Relaxed structures from a DFT study of Zn on Pt's site at the intrinsic stacking fault on (111) in Pt (Fm-3m)

They can include metastable forms and reference structures, such as a clean host or a free molecule. Learned potentials proposed many of the starting structures, and made any amorphous part.

A guest at one site (Pt131Zn), relaxed in r2SCAN:
132
Lattice="8.3613 -4.8274 0 0 9.6548 0 0 0 25.1164" pbc="T T T"
Pt 5.576 -3.219 2.236
Pt 1.394 -0.802 2.249
Pt 4.18 -0.804 2.242
Pt 6.97 -0.805 2.236
Pt 0.002 1.608 2.249
Pt 2.785 1.608 2.249
Pt 5.573 1.608 2.236
Pt 1.394 4.022 2.242
Pt 4.179 4.022 2.236
Pt 6.968 4.023 2.242
Pt 0 6.439 2.236
Pt 2.787 6.439 2.236
Pt 6.971 -4.023 4.525
Pt 2.785 -1.606 4.525
Pt 5.571 -1.607 4.509
Pt 1.394 0.805 4.547
Pt 4.177 0.805 4.525
Pt 6.968 0.805 4.512
Pt 0.002 3.215 4.525
Pt 2.786 3.215 4.525
Pt 5.577 3.22 4.509
Pt 1.394 5.628 4.509
Pt 4.181 5.632 4.512
Pt 0.002 8.049 4.525
Pt 4.184 -2.414 6.788
Pt 6.967 -2.413 6.788
Pt 0.001 0 6.827
Pt 2.786 0 6.827
Pt 5.576 -0.002 6.788
Pt 1.394 2.413 6.827
Pt 4.181 2.414 6.788
Pt 6.965 2.413 6.788
Pt 0.001 4.831 6.788
Pt 2.786 4.831 6.788
Pt 5.572 4.825 6.788
Pt 1.394 7.241 6.788
Pt 1.394 -0.783 9.11
Pt 4.199 -0.815 9.063
Pt 6.987 -0.812 9.057
Pt 0.018 1.598 9.11
Pt 2.769 1.598 9.11
Pt 5.558 1.596 9.057
Pt 8.358 1.63 9.057
Pt 1.394 4.044 9.063
Pt 4.161 4.015 9.057
Pt 6.949 4.012 9.063
Pt 5.59 6.423 9.057
Pt 2.79 6.457 9.057
Pt 5.585 -1.616 11.349
Pt 6.968 0.805 11.344
Pt 5.563 3.212 11.349
Pt 1.394 5.645 11.349
Pt 4.181 5.632 11.344
Pt 6.999 -4.033 11.358
Pt 2.78 -1.577 11.358
Zn 1.394 0.805 11.395
Pt 4.149 0.794 11.358
Pt 0.025 3.196 11.358
Pt 2.762 3.196 11.358
Pt 0.007 8.078 11.358
Pt 8.359 -3.217 13.649
Pt 2.789 1.611 13.649
Pt 1.394 8.847 13.649
Pt 4.189 -0.809 13.679
Pt 6.975 -0.804 13.676
Pt 5.571 1.602 13.676
Pt 8.357 1.616 13.676
Pt 1.394 4.032 13.679
Pt 4.173 4.023 13.676
Pt 6.96 4.018 13.679
Pt 2.791 6.443 13.676
Pt 5.578 6.43 13.676
Pt 2.788 -1.605 15.976
Pt 5.578 -1.611 15.977
Pt 1.394 0.805 15.953
Pt 4.177 0.801 15.976
Pt 6.968 0.805 15.981
Pt 0.004 3.217 15.976
Pt 2.783 3.217 15.976
Pt 5.57 3.216 15.977
Pt 8.36 3.223 15.976
Pt 1.394 5.637 15.977
Pt 4.181 5.632 15.981
Pt 6.971 5.629 15.976
Pt 4.182 -2.414 18.249
Pt 6.969 -2.414 18.245
Pt 0.001 0.001 18.241
Pt 2.786 0.001 18.241
Pt 5.575 -0.001 18.249
Pt 1.394 2.412 18.241
Pt 4.179 2.413 18.245
Pt 6.966 2.414 18.249
Pt 0.001 4.829 18.249
Pt 2.786 4.829 18.249
Pt 5.573 4.826 18.249
Pt 1.394 7.243 18.245
Pt 5.576 -3.219 20.521
Pt 1.394 -0.804 20.519
Pt 4.181 -0.805 20.522
Pt 6.969 -0.805 20.521
Pt 0.001 1.609 20.519
Pt 2.786 1.609 20.519
Pt 5.573 1.609 20.521
Pt 1.394 4.023 20.522
Pt 4.179 4.022 20.521
Pt 6.968 4.023 20.522
Pt 0 6.438 20.521
Pt 2.787 6.438 20.521
Pt 6.969 -4.024 22.801
Pt 2.787 -1.608 22.801
Pt 5.575 -1.61 22.799
Pt 1.394 0.805 22.803
Pt 4.179 0.804 22.801
Pt 6.968 0.805 22.798
Pt 0.001 3.217 22.801
Pt 2.786 3.217 22.801
Pt 5.573 3.218 22.799
Pt 1.394 5.633 22.799
Pt 4.181 5.632 22.798
Pt 0 8.047 22.801
Pt 4.181 -2.414 25.076
Pt 6.969 -2.414 25.078
Pt 0 0 25.084
Pt 2.787 0 25.084
Pt 5.574 0 25.076
Pt 1.394 2.414 25.084
Pt 4.179 2.413 25.078
Pt 6.967 2.414 25.076
Pt 0 4.828 25.076
Pt 2.787 4.828 25.076
Pt 5.574 4.827 25.076
Pt 1.394 7.242 25.078

A guest at one site (Pt131Zn), relaxed in r2SCAN:
132
Lattice="8.3613 -4.8274 0 0 9.6548 0 0 0 25.1164" pbc="T T T"
Pt 5.574 -3.218 2.237
Pt 1.396 -0.802 2.246
Pt 4.179 -0.802 2.246
Pt 6.964 -0.802 2.233
Pt 0.003 1.61 2.246
Pt 5.571 1.61 2.246
Pt 1.395 4.02 2.246
Pt 4.18 4.02 2.246
Pt 6.971 4.025 2.233
Pt 0 6.437 2.237
Pt 2.787 6.432 2.233
Pt 2.787 1.609 2.266
Pt 5.577 -1.61 4.518
Pt 8.358 -1.607 4.515
Pt 1.393 0.805 4.549
Pt 4.181 0.805 4.549
Pt 6.97 0.802 4.518
Pt 2.787 3.218 4.549
Pt 5.577 3.22 4.515
Pt 8.358 3.217 4.518
Pt 1.394 5.635 4.518
Pt 4.18 5.635 4.518
Pt 6.965 5.63 4.518
Pt 2.787 8.042 4.515
Pt 4.184 -2.389 6.794
Pt 6.987 -2.429 6.794
Pt 2.787 0.025 6.834
Pt 5.592 -0.01 6.795
Pt 1.415 2.401 6.834
Pt 4.159 2.401 6.834
Pt 6.948 2.398 6.794
Pt 0.023 4.818 6.794
Pt 2.787 4.848 6.795
Pt 5.551 4.818 6.794
Pt 8.343 4.817 6.795
Pt 1.39 7.266 6.794
Pt 5.574 -3.218 9.047
Pt 0 6.437 9.047
Pt 1.407 -0.775 9.058
Pt 4.168 -0.775 9.058
Pt 6.975 -0.809 9.05
Pt 0.032 1.606 9.058
Zn 2.787 1.609 9.098
Pt 5.542 1.606 9.058
Pt 1.413 3.997 9.058
Pt 4.161 3.997 9.058
Pt 6.961 4.019 9.05
Pt 2.787 6.445 9.05
Pt 6.977 -4.012 11.341
Pt 5.561 -1.607 11.341
Pt 1.397 0.806 11.329
Pt 4.178 0.806 11.329
Pt 6.959 0.815 11.341
Pt 2.787 3.215 11.329
Pt 1.389 5.619 11.341
Pt 4.185 5.619 11.341
Pt 0.014 8.048 11.341
Pt 8.352 -1.604 11.351
Pt 5.583 3.224 11.351
Pt 2.787 8.035 11.351
Pt 5.574 -3.218 13.675
Pt 1.395 -0.806 13.681
Pt 4.18 -0.806 13.681
Pt 6.966 -0.804 13.675
Pt 0 1.611 13.681
Pt 2.787 1.609 13.662
Pt 5.575 1.611 13.681
Pt 1.392 4.022 13.681
Pt 4.182 4.022 13.681
Pt 6.969 4.024 13.675
Pt 0 6.437 13.675
Pt 2.787 6.435 13.675
Pt 6.97 -4.021 15.978
Pt 5.571 -1.608 15.978
Pt 8.358 -1.607 15.983
Pt 1.397 0.806 15.977
Pt 4.178 0.806 15.977
Pt 6.965 0.806 15.978
Pt 2.787 3.215 15.977
Pt 5.577 3.22 15.983
Pt 1.393 5.629 15.978
Pt 4.181 5.629 15.978
Pt 0.003 8.047 15.978
Pt 2.787 8.042 15.983
Pt 4.181 -2.414 18.247
Pt 6.967 -2.414 18.247
Pt 0 0 18.249
Pt 2.787 0 18.249
Pt 5.574 0 18.249
Pt 1.394 2.414 18.249
Pt 4.181 2.414 18.249
Pt 6.968 2.414 18.247
Pt 0 4.828 18.247
Pt 2.787 4.827 18.249
Pt 5.574 4.828 18.247
Pt 1.393 7.241 18.247
Pt 5.574 -3.218 20.518
Pt 1.393 -0.803 20.524
Pt 4.181 -0.803 20.524
Pt 6.969 -0.805 20.521
Pt 0.001 1.608 20.524
Pt 2.787 1.609 20.526
Pt 5.573 1.608 20.524
Pt 1.395 4.023 20.524
Pt 4.179 4.023 20.524
Pt 6.966 4.022 20.521
Pt 0 6.437 20.518
Pt 2.787 6.438 20.521
Pt 2.787 -1.608 22.801
Pt 5.575 -1.609 22.799
Pt 1.393 0.804 22.808
Pt 4.181 0.804 22.808
Pt 6.968 0.804 22.799
Pt 0.001 3.218 22.801
Pt 2.787 3.218 22.808
Pt 5.573 3.218 22.801
Pt 8.36 3.218 22.799
Pt 1.394 5.633 22.799
Pt 4.18 5.633 22.799
Pt 6.967 5.631 22.799
Pt 4.181 -2.412 25.076
Pt 6.969 -2.415 25.076
Pt 0 0 25.081
Pt 2.787 0.002 25.087
Pt 5.575 0 25.081
Pt 1.395 2.413 25.087
Pt 4.179 2.413 25.087
Pt 6.967 2.412 25.076
Pt 0.002 4.827 25.076
Pt 2.787 4.828 25.081
Pt 5.572 4.827 25.076
Pt 1.393 7.243 25.076

A guest at one site (Pt131Zn), relaxed in r2SCAN:
132
Lattice="8.3613 -4.8274 0 0 9.6548 0 0 0 25.1164" pbc="T T T"
Pt 5.568 -3.215 2.237
Pt 4.182 -0.805 2.241
Pt 6.968 -0.803 2.241
Pt 2.793 1.613 2.237
Pt 5.573 1.608 2.241
Pt 1.394 4.025 2.241
Pt 4.179 4.022 2.241
Pt 0 6.43 2.237
Pt 2.788 6.436 2.241
Pt 1.393 -0.805 2.266
Pt 0 1.609 2.266
Pt 6.968 4.023 2.266
Pt 2.803 -1.618 4.522
Pt 5.594 -1.616 4.525
Pt 4.165 0.791 4.525
Pt 6.964 0.825 4.525
Pt 0 3.236 4.522
Pt 2.768 3.211 4.525
Pt 5.559 3.209 4.522
Pt 4.196 5.619 4.525
Pt 1.397 5.652 4.525
Pt 6.986 -4.033 4.551
Pt 1.376 0.794 4.551
Pt 0 8.066 4.551
Pt 4.18 -2.413 6.79
Pt 6.984 -2.442 6.789
Zn 0 0 6.787
Pt 2.754 0.001 6.789
Pt 5.574 0 6.79
Pt 1.378 2.385 6.789
Pt 4.181 2.414 6.79
Pt 6.985 2.442 6.789
Pt 0 4.827 6.79
Pt 2.787 4.827 6.79
Pt 5.607 4.828 6.789
Pt 1.377 7.269 6.789
Pt 1.374 -0.793 9.018
Pt 4.164 -0.791 9.048
Pt 6.964 -0.826 9.048
Pt 0 1.586 9.018
Pt 5.595 1.617 9.048
Pt 1.397 4.001 9.048
Pt 4.197 4.037 9.048
Pt 6.987 4.034 9.018
Pt 2.767 6.444 9.048
Pt 5.558 -3.209 9.05
Pt 2.803 1.618 9.05
Pt 0 6.418 9.05
Pt 6.971 -4.024 11.324
Pt 1.391 0.803 11.324
Pt 0 8.049 11.324
Pt 2.805 -1.62 11.356
Pt 5.583 -1.61 11.353
Pt 4.176 0.797 11.353
Pt 6.964 0.813 11.353
Pt 0 3.239 11.356
Pt 2.778 3.218 11.353
Pt 5.556 3.208 11.356
Pt 1.398 5.64 11.353
Pt 4.186 5.624 11.353
Pt 5.577 -3.22 13.679
Pt 1.392 -0.804 13.668
Pt 4.181 -0.806 13.688
Pt 6.969 -0.803 13.688
Pt 0 1.608 13.668
Pt 2.785 1.608 13.679
Pt 5.573 1.609 13.688
Pt 1.393 4.024 13.688
Pt 4.18 4.022 13.688
Pt 6.969 4.024 13.668
Pt 0 6.439 13.679
Pt 2.789 6.437 13.688
Pt 6.968 -4.023 15.977
Pt 2.783 -1.607 15.981
Pt 5.572 -1.609 15.984
Pt 1.393 0.804 15.977
Pt 4.181 0.806 15.984
Pt 6.969 0.803 15.984
Pt 0 3.213 15.981
Pt 2.789 3.218 15.984
Pt 5.579 3.221 15.981
Pt 1.392 5.631 15.984
Pt 4.18 5.634 15.984
Pt 0 8.046 15.977
Pt 4.18 -2.414 18.25
Pt 0 0 18.249
Pt 4.181 2.414 18.25
Pt 0 4.827 18.25
Pt 6.968 -2.415 18.251
Pt 2.786 0 18.251
Pt 5.574 0 18.25
Pt 1.393 2.412 18.251
Pt 6.968 2.415 18.251
Pt 2.787 4.827 18.25
Pt 5.576 4.827 18.251
Pt 1.393 7.242 18.251
Pt 5.575 -3.219 20.524
Pt 1.393 -0.804 20.529
Pt 4.181 -0.805 20.523
Pt 6.968 -0.804 20.523
Pt 0 1.609 20.529
Pt 2.787 1.609 20.524
Pt 5.574 1.609 20.523
Pt 1.393 4.023 20.523
Pt 4.181 4.022 20.523
Pt 6.968 4.023 20.529
Pt 0 6.437 20.524
Pt 2.788 6.437 20.523
Pt 6.969 -4.023 22.808
Pt 2.788 -1.609 22.805
Pt 5.576 -1.609 22.801
Pt 1.393 0.804 22.808
Pt 4.18 0.803 22.801
Pt 6.967 0.806 22.801
Pt 0 3.219 22.805
Pt 2.786 3.218 22.801
Pt 5.574 3.218 22.805
Pt 1.394 5.633 22.801
Pt 4.182 5.631 22.801
Pt 0 8.047 22.808
Pt 4.177 -2.412 25.074
Pt 6.969 -2.417 25.085
Pt 0 0 25.1
Pt 2.784 0.001 25.085
Pt 5.574 0 25.079
Pt 1.393 2.411 25.085
Pt 4.184 2.416 25.074
Pt 6.97 2.416 25.085
Pt 0 4.823 25.074
Pt 2.787 4.827 25.079
Pt 5.577 4.828 25.085
Pt 1.392 7.243 25.085

A guest at one site (Pt131Zn), relaxed in r2SCAN:
132
Lattice="8.3613 -4.8274 0 0 9.6548 0 0 0 25.1164" pbc="T T T"
Pt 2.787 0.02 -0.002
Pt 1.411 2.404 -0.002
Pt 4.163 2.404 -0.002
Pt 5.574 -3.218 2.239
Pt 1.41 -0.777 2.238
Pt 4.165 -0.777 2.238
Pt 6.968 -0.804 2.238
Pt 0.032 1.609 2.238
Zn 2.787 1.609 2.238
Pt 5.542 1.609 2.238
Pt 1.41 3.995 2.238
Pt 4.165 3.995 2.238
Pt 6.968 4.023 2.238
Pt 0 6.437 2.239
Pt 2.787 6.436 2.238
Pt 6.984 -4.009 4.508
Pt 5.554 -1.602 4.508
Pt 8.345 -1.6 4.51
Pt 1.411 0.815 4.479
Pt 4.163 0.815 4.479
Pt 6.952 0.818 4.508
Pt 2.787 3.198 4.479
Pt 5.59 3.228 4.51
Pt 1.39 5.611 4.508
Pt 4.185 5.611 4.508
Pt 2.787 8.027 4.51
Pt 0.02 8.053 4.508
Pt 6.966 -2.412 6.786
Pt 2.787 0.001 6.761
Pt 5.578 -0.002 6.789
Pt 8.359 0.001 6.786
Pt 1.394 2.413 6.761
Pt 4.18 2.413 6.761
Pt 6.97 2.415 6.786
Pt 2.787 4.832 6.789
Pt 5.576 4.828 6.786
Pt 8.357 4.825 6.789
Pt 1.394 7.239 6.786
Pt 4.18 7.239 6.786
Pt 1.394 -0.801 9.049
Pt 4.18 -0.801 9.049
Pt 0.003 1.608 9.049
Pt 2.787 1.609 9.036
Pt 5.571 1.608 9.049
Pt 1.396 4.02 9.049
Pt 4.178 4.02 9.049
Pt 5.574 -3.218 9.055
Pt 6.972 -0.807 9.059
Pt 6.964 4.02 9.059
Pt 0 6.437 9.055
Pt 2.787 6.441 9.059
Pt 1.394 0.805 11.349
Pt 4.181 0.805 11.349
Pt 2.787 3.218 11.349
Pt 6.967 -4.023 11.355
Pt 2.787 -1.609 11.352
Pt 5.575 -1.609 11.355
Pt 6.968 0.804 11.355
Pt 0 3.218 11.352
Pt 5.574 3.218 11.352
Pt 1.394 5.633 11.355
Pt 4.18 5.633 11.355
Pt -0.001 8.046 11.355
Pt 5.574 -3.218 13.685
Pt 1.395 -0.804 13.684
Pt 4.18 -0.804 13.684
Pt 6.967 -0.804 13.685
Pt 0.001 1.61 13.684
Pt 2.787 1.609 13.684
Pt 5.573 1.61 13.684
Pt 1.394 4.022 13.684
Pt 4.18 4.022 13.684
Pt 6.969 4.023 13.685
Pt 0 6.437 13.685
Pt 2.787 6.436 13.685
Pt 6.969 -4.022 15.984
Pt 2.787 -1.61 15.985
Pt 5.573 -1.608 15.984
Pt 1.395 0.805 15.989
Pt 4.18 0.805 15.989
Pt 6.966 0.805 15.984
Pt -0.001 3.219 15.985
Pt 2.787 3.217 15.989
Pt 5.575 3.219 15.985
Pt 1.394 5.631 15.984
Pt 4.181 5.631 15.984
Pt 0.001 8.046 15.984
Pt 4.181 -2.412 18.251
Pt 6.969 -2.415 18.251
Pt 0 0 18.254
Pt 2.787 0.001 18.258
Pt 5.575 0 18.254
Pt 1.395 2.413 18.258
Pt 4.18 2.413 18.258
Pt 6.967 2.413 18.251
Pt 0.001 4.827 18.251
Pt 2.787 4.828 18.254
Pt 5.573 4.827 18.251
Pt 1.393 7.242 18.251
Pt 5.574 -3.218 20.524
Pt 1.396 -0.802 20.53
Pt 4.179 -0.802 20.53
Pt 6.964 -0.803 20.52
Pt 0.003 1.61 20.53
Pt 2.787 1.609 20.546
Pt 5.571 1.61 20.53
Pt 1.395 4.02 20.53
Pt 4.18 4.02 20.53
Pt 6.971 4.025 20.52
Pt 0 6.437 20.524
Pt 2.787 6.433 20.52
Pt 5.576 -1.61 22.804
Pt 8.357 -1.607 22.8
Pt 1.394 0.805 22.829
Pt 4.181 0.805 22.829
Pt 6.969 0.804 22.804
Pt 2.787 3.218 22.829
Pt 5.579 3.221 22.8
Pt 8.36 3.217 22.804
Pt 1.394 5.634 22.804
Pt 4.181 5.634 22.804
Pt 6.966 5.631 22.804
Pt 2.787 8.04 22.8
Pt 4.185 -2.393 25.086
Pt 6.984 -2.427 25.086
Pt 5.59 -0.009 25.084
Pt 6.952 2.4 25.086
Pt 0.02 4.821 25.086
Pt 2.787 4.846 25.084
Pt 5.555 4.821 25.086
Pt 8.345 4.818 25.084
Pt 1.39 7.262 25.086

A guest at one site (Pt131Zn), relaxed in r2SCAN:
132
Lattice="8.3613 -4.8274 0 0 9.6548 0 0 0 25.1164" pbc="T T T"
Pt 5.559 -3.21 2.233
Pt 1.376 -0.794 2.202
Pt 4.165 -0.791 2.23
Pt 6.964 -0.825 2.23
Pt 0 1.589 2.202
Pt 2.802 1.618 2.233
Pt 5.593 1.616 2.23
Pt 1.397 4.003 2.23
Pt 4.196 4.036 2.23
Pt 6.985 4.033 2.202
Pt 0 6.419 2.233
Pt 2.768 6.443 2.23
Pt 6.968 -4.023 4.489
Pt 2.791 -1.611 4.517
Pt 5.572 -1.608 4.513
Pt 1.394 0.805 4.489
Pt 4.183 0.806 4.513
Pt 6.968 0.802 4.513
Pt 0 3.223 4.517
Pt 2.789 3.219 4.513
Pt 5.57 3.216 4.517
Pt 1.393 5.63 4.513
Pt 4.179 5.633 4.513
Pt 0 8.046 4.489
Pt 4.185 -2.416 6.793
Pt 6.97 -2.416 6.782
Pt 0 0 6.767
Pt 2.784 -0.001 6.782
Pt 5.574 0 6.788
Pt 1.391 2.412 6.782
Pt 4.177 2.411 6.793
Pt 6.968 2.417 6.782
Pt 0 4.832 6.793
Pt 2.787 4.827 6.788
Pt 5.577 4.826 6.782
Pt 1.393 7.244 6.782
Pt 1.393 -0.804 9.049
Pt 0 1.608 9.049
Pt 6.969 4.023 9.049
Pt 5.575 -3.219 9.052
Pt 4.18 -0.804 9.056
Pt 6.968 -0.805 9.056
Pt 2.786 1.609 9.052
Pt 5.575 1.609 9.056
Pt 1.394 4.022 9.056
Pt 4.181 4.023 9.056
Pt 0 6.438 9.052
Pt 2.786 6.437 9.056
Pt 6.969 -4.023 11.351
Pt 2.788 -1.61 11.356
Pt 5.575 -1.609 11.354
Pt 1.393 0.804 11.351
Pt 4.18 0.804 11.354
Pt 6.967 0.806 11.354
Pt 0 3.22 11.356
Pt 2.786 3.218 11.354
Pt 5.573 3.218 11.356
Pt 1.394 5.633 11.354
Pt 4.182 5.631 11.354
Pt 0 8.047 11.351
Pt 5.573 -3.218 13.684
Pt 1.393 -0.804 13.689
Pt 4.18 -0.804 13.686
Pt 6.967 -0.806 13.686
Pt 0 1.608 13.689
Pt 2.788 1.61 13.684
Pt 5.575 1.609 13.686
Pt 1.394 4.022 13.686
Pt 4.182 4.024 13.686
Pt 6.969 4.023 13.689
Pt 0 6.435 13.684
Pt 2.786 6.437 13.686
Pt 6.969 -4.023 15.991
Pt 2.786 -1.609 15.988
Pt 5.575 -1.609 15.984
Pt 1.393 0.804 15.991
Pt 4.18 0.804 15.984
Pt 6.968 0.805 15.984
Pt 0 3.217 15.988
Pt 2.786 3.218 15.984
Pt 5.575 3.219 15.988
Pt 1.394 5.633 15.984
Pt 4.181 5.631 15.984
Pt 0 8.047 15.991
Pt 4.177 -2.411 18.247
Pt 4.185 2.416 18.247
Pt 0 4.823 18.247
Pt 6.968 -2.417 18.258
Pt 0 0 18.273
Pt 2.784 0.001 18.258
Pt 5.574 0 18.252
Pt 1.393 2.411 18.258
Pt 6.97 2.416 18.258
Pt 2.787 4.827 18.252
Pt 5.577 4.828 18.258
Pt 1.391 7.243 18.258
Pt 5.57 -3.216 20.523
Pt 4.183 -0.806 20.527
Pt 6.968 -0.802 20.527
Pt 2.791 1.611 20.523
Pt 5.572 1.608 20.527
Pt 1.393 4.025 20.527
Pt 4.179 4.021 20.527
Pt 0 6.432 20.523
Pt 2.789 6.436 20.527
Pt 1.394 -0.805 20.551
Pt 0 1.609 20.551
Pt 6.968 4.023 20.551
Pt 6.985 -4.033 22.838
Pt 2.802 -1.618 22.807
Pt 5.593 -1.616 22.81
Pt 1.376 0.794 22.838
Pt 4.165 0.791 22.81
Pt 6.964 0.825 22.81
Pt 0 3.236 22.807
Pt 2.768 3.211 22.81
Pt 5.559 3.21 22.807
Pt 4.196 5.619 22.81
Pt 1.397 5.652 22.81
Pt 0 8.066 22.838
Pt 4.181 -2.414 25.078
Pt 6.984 -2.442 25.078
Zn 0 0 25.078
Pt 2.755 0 25.078
Pt 5.574 0 25.078
Pt 1.377 2.386 25.078
Pt 4.181 2.414 25.078
Pt 6.984 2.442 25.078
Pt 0 4.827 25.078
Pt 2.787 4.827 25.078
Pt 5.606 4.827 25.078
Pt 1.377 7.269 25.078
